Relaxed point defects in LiZn8Al21Te40 (P-4)

Each is one defect in a periodic cell, named by the atoms that it adds and removes. Nearby atoms may have rearranged, and its site needn't be the most stable one. Unless it was free, the lattice is the bulk crystal's, which may come from another functional.

Zn in place of one Al atom (Al41Li2Te80Zn17, charge -1), relaxed in r2SCAN:
140
Lattice="0 13.5371 -11.9059 13.5371 0 -11.9059 -13.5371 0 -11.9059" pbc="T T T"
Te 0.726 11.554 -31.345
Zn 1.332 9.511 -29.763
Zn -4.042 12.189 -29.76
Te -0.727 8.875 -28.195
Te 3.442 10.061 -28.213
Te -6.131 11.583 -28.202
Te -1.989 12.816 -28.188
Al -0.002 6.771 -26.784
Al -5.413 9.479 -26.783
Al 2.694 12.144 -26.756
Te -2.12 6.079 -25.38
Te 2.117 7.453 -25.381
Te 5.989 8.75 -25.359
Te -3.314 10.223 -25.38
Te 0.607 11.399 -25.414
Te -8.726 12.904 -25.382
Te 4.817 12.91 -25.376
Al -1.343 4.072 -23.849
Zn 2.696 5.39 -23.811
Al 6.768 6.769 -23.789
Zn -2.683 8.158 -23.827
Al 1.353 9.472 -23.85
Zn -8.147 10.842 -23.813
Zn 5.378 10.854 -23.796
Al -4.064 12.184 -23.773
Al 9.465 12.194 -23.775
Te -4.788 7.548 -22.265
Te 2.138 0.615 -22.214
Te -3.324 3.32 -22.244
Te 0.633 4.809 -22.243
Te 4.777 6.004 -22.243
Te 8.761 7.533 -22.243
Te -0.626 8.72 -22.248
Te -10.212 10.217 -22.244
Te 3.314 10.222 -22.243
Te -6.084 11.42 -22.242
Te 7.458 11.418 -22.244
Te -2.138 12.929 -22.209
Te 11.399 12.921 -22.213
Al -4.029 5.449 -20.886
Al -9.508 8.087 -20.885
Al -1.392 10.843 -20.867
Al 12.134 10.84 -20.85
Al 1.403 2.696 -20.85
Al 4.059 8.123 -20.839
Al 6.767 13.536 -20.839
Te -4.66 0.738 -19.432
Te -0.728 1.983 -19.441
Te 3.478 3.445 -19.402
Te -6.163 4.715 -19.429
Te 7.361 4.7 -19.439
Te -1.949 6.118 -19.426
Te -11.589 7.418 -19.426
Te 1.953 7.405 -19.423
Te -7.373 8.821 -19.428
Te 6.175 8.836 -19.437
Te -3.476 10.096 -19.412
Te 10.059 10.091 -19.404
Te 0.722 11.548 -19.435
Te -8.877 12.798 -19.432
Te 4.663 12.809 -19.429
Al 0 0.001 -17.857
Zn 4.043 1.347 -17.854
Al 8.107 2.713 -17.869
Zn -1.331 4.025 -17.856
Al -10.86 5.418 -17.886
Al -6.768 6.768 -17.859
Zn 6.769 6.768 -17.859
Al -2.677 8.12 -17.887
Zn 1.349 9.494 -17.864
Al 5.429 10.825 -17.869
Zn -4.025 12.206 -17.861
Al -5.418 2.677 -17.831
Al 2.712 5.429 -17.849
Al 10.826 8.109 -17.848
Al -8.119 10.859 -17.831
Te 1.989 0.722 -16.282
Te -7.417 1.948 -16.292
Te 6.131 1.953 -16.295
Te -3.441 3.476 -16.307
Te 10.092 3.477 -16.316
Te -12.799 4.661 -16.286
Te 0.728 4.663 -16.289
Te -8.822 6.163 -16.289
Te 4.701 6.175 -16.28
Te -4.715 7.375 -16.29
Te 8.838 7.363 -16.28
Te -0.738 8.877 -16.287
Te 3.446 10.06 -16.315
Te -6.118 11.588 -16.292
Te -1.983 12.811 -16.278
Al 10.841 1.403 -14.867
Al 5.413 4.058 -14.878
Al 0.001 6.766 -14.878
Al 2.696 12.134 -14.867
Al -2.693 1.393 -14.85
Al -8.087 4.029 -14.832
Al -5.449 9.508 -14.832
Te -4.816 0.627 -13.469
Te 8.726 0.632 -13.477
Te -0.607 2.137 -13.507
Te 12.923 2.137 -13.505
Te -10.217 3.324 -13.474
Te 3.314 3.314 -13.474
Te -5.989 4.787 -13.453
Te 7.532 4.776 -13.474
Te -2.118 6.084 -13.475
Te 2.119 7.458 -13.474
Te 6.003 8.76 -13.475
Te -3.32 10.212 -13.473
Te 0.615 11.399 -13.505
Li 0 0 -11.905
Al -9.465 1.343 -11.869
Al 4.065 1.353 -11.868
Zn -5.378 2.684 -11.889
Zn 8.148 2.696 -11.908
Al -1.354 4.065 -11.944
Zn 2.684 5.379 -11.921
Al 6.769 6.769 -11.929
Zn -2.695 8.147 -11.904
Al 1.343 9.465 -11.943
Te 4.788 5.989 -10.359
Te 2.138 0.609 -10.304
Te -7.458 2.119 -10.338
Te 6.084 2.118 -10.337
Te -3.314 3.314 -10.336
Te 0.627 4.815 -10.343
Te -0.632 8.726 -10.336
Al 1.391 2.693 -8.96
Al -6.766 0.002 -8.933
Al -4.058 5.413 -8.933
Te -4.663 0.728 -7.522
Te -0.724 1.989 -7.529
Te 3.475 3.441 -7.504
Te -1.953 6.132 -7.517
Al 0 0 -5.955
Zn 4.027 1.332 -5.955
Zn -1.348 4.044 -5.958
Te 1.984 0.726 -4.373
Li -0.001 -0.001 0
